Relaxed crystal structures

LaAgAs2 (P4/nmm), relaxed in r2SCAN:
{"group": "P4/nmm", "origin": 2, "cell": {"a": 4.093, "c": 10.835}, "sites": [["La", "2c", 0.25, 0.25, 0.2704], ["Ag", "2a", 0.75, 0.25, 0], ["As", "2b", 0.75, 0.25, 0.5], ["As", "2c", 0.25, 0.25, 0.8301]]}

CaFeAs2 (P4/nmm), relaxed in r2SCAN:
{"group": "P4/nmm", "origin": 2, "cell": {"a": 3.921, "c": 10.393}, "sites": [["Ca", "2c", 0.25, 0.25, 0.2748], ["Fe", "2a", 0.75, 0.25, 0], ["As", "2b", 0.75, 0.25, 0.5], ["As", "2c", 0.25, 0.25, 0.8603]]}

KFeHgAs (P4/nmm), relaxed in r2SCAN:
{"group": "P4/nmm", "origin": 2, "cell": {"a": 4.1, "c": 12.477}, "sites": [["K", "2c", 0.25, 0.25, 0.2485], ["Fe", "2a", 0.75, 0.25, 0], ["Hg", "2b", 0.75, 0.25, 0.5], ["As", "2c", 0.25, 0.25, 0.8908]]}

CsRhHgAs (P4/nmm), relaxed in r2SCAN:
{"group": "P4/nmm", "origin": 2, "cell": {"a": 4.11, "c": 13.87}, "sites": [["Cs", "2c", 0.25, 0.25, 0.2534], ["Rh", "2a", 0.75, 0.25, 0], ["Hg", "2b", 0.75, 0.25, 0.5], ["As", "2c", 0.25, 0.25, 0.9049]]}

CsRhAuAs (P4/nmm), relaxed in r2SCAN:
{"group": "P4/nmm", "origin": 2, "cell": {"a": 3.968, "c": 13.472}, "sites": [["Cs", "2c", 0.25, 0.25, 0.276], ["Rh", "2a", 0.75, 0.25, 0], ["Au", "2b", 0.75, 0.25, 0.5], ["As", "2c", 0.25, 0.25, 0.8973]]}

CsCoAuAs (P4/nmm), relaxed in r2SCAN:
{"group": "P4/nmm", "origin": 2, "cell": {"a": 3.871, "c": 13.369}, "sites": [["Cs", "2c", 0.25, 0.25, 0.2696], ["Co", "2a", 0.75, 0.25, 0], ["Au", "2b", 0.75, 0.25, 0.5], ["As", "2c", 0.25, 0.25, 0.9072]]}

CsRhAuAs (P4/nmm), relaxed in PBE:
{"group": "P4/nmm", "origin": 2, "cell": {"a": 4.01, "c": 13.563}, "sites": [["Cs", "2c", 0.25, 0.25, 0.2756], ["Rh", "2a", 0.75, 0.25, 0], ["Au", "2b", 0.75, 0.25, 0.5], ["As", "2c", 0.25, 0.25, 0.8973]]}

CsRhAgAs (P4/nmm), relaxed in PBE:
{"group": "P4/nmm", "origin": 2, "cell": {"a": 4.03, "c": 13.81}, "sites": [["Cs", "2c", 0.25, 0.25, 0.2634], ["Rh", "2a", 0.75, 0.25, 0], ["Ag", "2b", 0.75, 0.25, 0.5], ["As", "2c", 0.25, 0.25, 0.8995]]}

CsIrAuAs (P4/nmm), relaxed in r2SCAN:
{"group": "P4/nmm", "origin": 2, "cell": {"a": 3.988, "c": 13.434}, "sites": [["Cs", "2c", 0.25, 0.25, 0.2763], ["Ir", "2a", 0.75, 0.25, 0], ["Au", "2b", 0.75, 0.25, 0.5], ["As", "2c", 0.25, 0.25, 0.8958]]}

CsRhAgAs (P4/nmm), relaxed in r2SCAN:
{"group": "P4/nmm", "origin": 2, "cell": {"a": 3.988, "c": 13.646}, "sites": [["Cs", "2c", 0.25, 0.25, 0.2672], ["Rh", "2a", 0.75, 0.25, 0], ["Ag", "2b", 0.75, 0.25, 0.5], ["As", "2c", 0.25, 0.25, 0.899]]}
